Relaxed structures: Fm-3m CaS(100) on P63mc CdS(10-10)

5 cells of CaS(100) on 3 of CdS(10-10), with [011] along [1-210]; the film is strained by +3.2% and +0.9% in the plane and −0.5% along its normal. The learned potential PET-MAD placed the film on the substrate, for up to three pairs of terminations. DFT then relaxed up to 6 Å on each side of the interface, with the rest of the substrate held and the rest of the film rigid, and the same atoms of each slab alone.

The interface (35 Ca, 36 Cd and 71 S atoms), relaxed in r2SCAN+rVV10:
142
Lattice="4.1492 0 0 0 20.2823 0 0 0 51.84" pbc="T T F"
S 2.075 4.019 6.512
S 2.075 10.78 6.512
S 2.075 17.541 6.512
Cd 2.078 6.305 7.264
Cd 2.078 13.066 7.264
Cd 2.078 19.826 7.264
Cd 0 3.365 7.752
Cd 0 10.125 7.752
Cd 0 16.886 7.752
S 0.002 0.775 7.901
S 0.002 7.536 7.901
S 0.002 14.296 7.901
S 0 4.176 10.217
S 0 10.937 10.217
S 0 17.698 10.217
Cd 0 6.713 10.32
Cd 0 13.474 10.32
Cd 0 20.235 10.32
S 2.075 0.842 11.444
Cd 2.075 3.383 11.444
S 2.075 7.603 11.444
Cd 2.075 10.144 11.444
S 2.075 14.364 11.444
Cd 2.075 16.905 11.444
Cd 2.075 0.003 13.84
S 2.075 4.223 13.84
Cd 2.075 6.763 13.84
S 2.075 10.984 13.84
Cd 2.075 13.524 13.84
S 2.075 17.744 13.84
S 0 0.842 15.037
Cd 0 3.383 15.037
S 0 7.603 15.037
Cd 0 10.144 15.037
S 0 14.364 15.037
Cd 0 16.905 15.037
Cd 0 0.003 17.433
S 0 4.223 17.433
Cd 0 6.763 17.433
S 0 10.984 17.433
Cd 0 13.524 17.433
S 0 17.744 17.433
S 2.075 0.842 18.631
Cd 2.075 3.383 18.631
S 2.075 7.603 18.631
Cd 2.075 10.144 18.631
S 2.075 14.364 18.631
Cd 2.075 16.905 18.631
Cd 2.075 0.003 21.026
S 2.075 4.223 21.026
Cd 2.075 6.763 21.026
S 2.075 10.984 21.026
Cd 2.075 13.524 21.026
S 2.075 17.744 21.026
S 4.132 0.963 22.061
Cd 4.146 16.788 22.1
S 4.13 7.601 22.226
S 4.125 14.294 22.209
Cd 0.015 3.498 22.313
Cd 0.011 10.184 22.295
Cd 3.93 20.147 24.277
S 0.257 17.703 24.428
Cd 3.98 6.65 24.612
S 0.279 11.195 24.681
Cd 3.84 13.766 24.701
S 0.391 4.095 24.825
S 1.852 0.453 25.561
S 1.905 7.615 25.63
Cd 2.61 2.797 25.718
Cd 2.427 10.051 25.663
Cd 2.382 17.132 25.723
S 1.759 14.647 25.799
S 3.088 17.952 28.158
Ca 1.109 20.139 28.204
S 3.183 2.03 28.323
Ca 1.131 7.85 28.328
S 3.15 10.01 28.259
Ca 1.136 12.048 28.444
Ca 1.131 15.77 28.434
Ca 1.068 4.018 28.532
S 3.197 5.882 28.483
S 3.27 13.898 28.629
Ca 3.16 18.038 31.137
S 1.088 20.086 31.077
Ca 3.169 1.852 31.182
Ca 3.18 5.926 31.234
S 1.105 7.944 31.184
Ca 3.176 9.944 31.189
S 1.118 11.927 31.238
S 1.106 16.054 31.219
S 1.102 3.857 31.257
Ca 3.197 13.972 31.288
S 3.179 1.832 34.025
Ca 1.104 3.861 34.025
S 3.179 5.889 34.025
Ca 1.104 7.917 34.025
S 3.179 9.945 34.025
Ca 1.104 11.973 34.025
S 3.179 14.002 34.025
Ca 1.104 16.03 34.025
S 3.179 18.058 34.025
Ca 1.104 20.086 34.025
Ca 3.179 1.832 36.851
S 1.104 3.861 36.851
Ca 3.179 5.889 36.851
S 1.104 7.917 36.851
Ca 3.179 9.945 36.851
S 1.104 11.973 36.851
Ca 3.179 14.002 36.851
S 1.104 16.03 36.851
Ca 3.179 18.058 36.851
S 1.104 20.086 36.851
S 3.179 1.832 39.678
Ca 1.104 3.861 39.678
S 3.179 5.889 39.678
Ca 1.104 7.917 39.678
S 3.179 9.945 39.678
Ca 1.104 11.973 39.678
S 3.179 14.002 39.678
Ca 1.104 16.03 39.678
S 3.179 18.058 39.678
Ca 1.104 20.086 39.678
Ca 3.181 1.832 42.517
S 1.103 3.86 42.482
Ca 3.181 5.889 42.517
S 1.103 7.917 42.482
Ca 3.181 9.945 42.517
S 1.103 11.973 42.482
Ca 3.181 14.002 42.517
S 1.103 16.029 42.482
Ca 3.181 18.058 42.517
S 1.103 20.086 42.482
S 3.181 1.831 45.335
Ca 1.107 3.858 45.252
S 3.181 5.887 45.335
Ca 1.107 7.914 45.252
S 3.181 9.944 45.335
Ca 1.107 11.971 45.252
S 3.181 14 45.335
Ca 1.107 16.027 45.252
S 3.181 18.056 45.335
Ca 1.107 20.084 45.252

The strained slab of Fm-3m CaS(100) alone (35 Ca and 35 S atoms), relaxed in r2SCAN+rVV10:
70
Lattice="4.1492 0 0 0 20.2823 0 0 0 30.24" pbc="T T F"
S 3.184 1.827 6.638
S 3.185 5.885 6.637
S 3.184 9.941 6.637
S 3.185 13.997 6.636
S 3.184 18.054 6.635
Ca 1.111 3.855 6.721
Ca 1.111 7.912 6.721
Ca 1.111 11.968 6.721
Ca 1.109 16.024 6.721
Ca 1.11 20.081 6.724
Ca 3.184 1.829 9.455
S 1.108 3.858 9.487
Ca 3.183 5.885 9.455
S 1.107 7.914 9.487
Ca 3.183 9.941 9.456
S 1.109 11.97 9.487
Ca 3.183 13.997 9.454
S 1.107 16.028 9.488
Ca 3.183 18.054 9.455
S 1.108 20.084 9.486
S 3.184 1.83 12.294
Ca 1.109 3.859 12.294
S 3.184 5.887 12.294
Ca 1.109 7.915 12.294
S 3.184 9.943 12.294
Ca 1.109 11.972 12.294
S 3.184 14 12.294
Ca 1.109 16.028 12.294
S 3.184 18.056 12.294
Ca 1.109 20.084 12.294
Ca 3.184 1.83 15.121
S 1.109 3.859 15.121
Ca 3.184 5.887 15.121
S 1.109 7.915 15.121
Ca 3.184 9.943 15.121
S 1.109 11.972 15.121
Ca 3.184 14 15.121
S 1.109 16.028 15.121
Ca 3.184 18.056 15.121
S 1.109 20.084 15.121
S 3.184 1.83 17.948
Ca 1.109 3.859 17.948
S 3.184 5.887 17.948
Ca 1.109 7.915 17.948
S 3.184 9.943 17.948
Ca 1.109 11.972 17.948
S 3.184 14 17.948
Ca 1.109 16.028 17.948
S 3.184 18.056 17.948
Ca 1.109 20.084 17.948
Ca 3.186 1.83 20.787
S 1.108 3.858 20.752
Ca 3.186 5.887 20.787
S 1.108 7.915 20.752
Ca 3.186 9.943 20.787
S 1.108 11.971 20.752
Ca 3.186 14 20.787
S 1.108 16.027 20.752
Ca 3.186 18.056 20.787
S 1.108 20.084 20.752
Ca 1.112 3.856 23.522
Ca 1.112 7.912 23.522
Ca 1.112 11.969 23.522
Ca 1.112 16.025 23.522
Ca 1.112 20.082 23.522
S 3.186 1.829 23.605
S 3.186 5.885 23.605
S 3.186 9.942 23.605
S 3.186 13.998 23.605
S 3.186 18.054 23.605
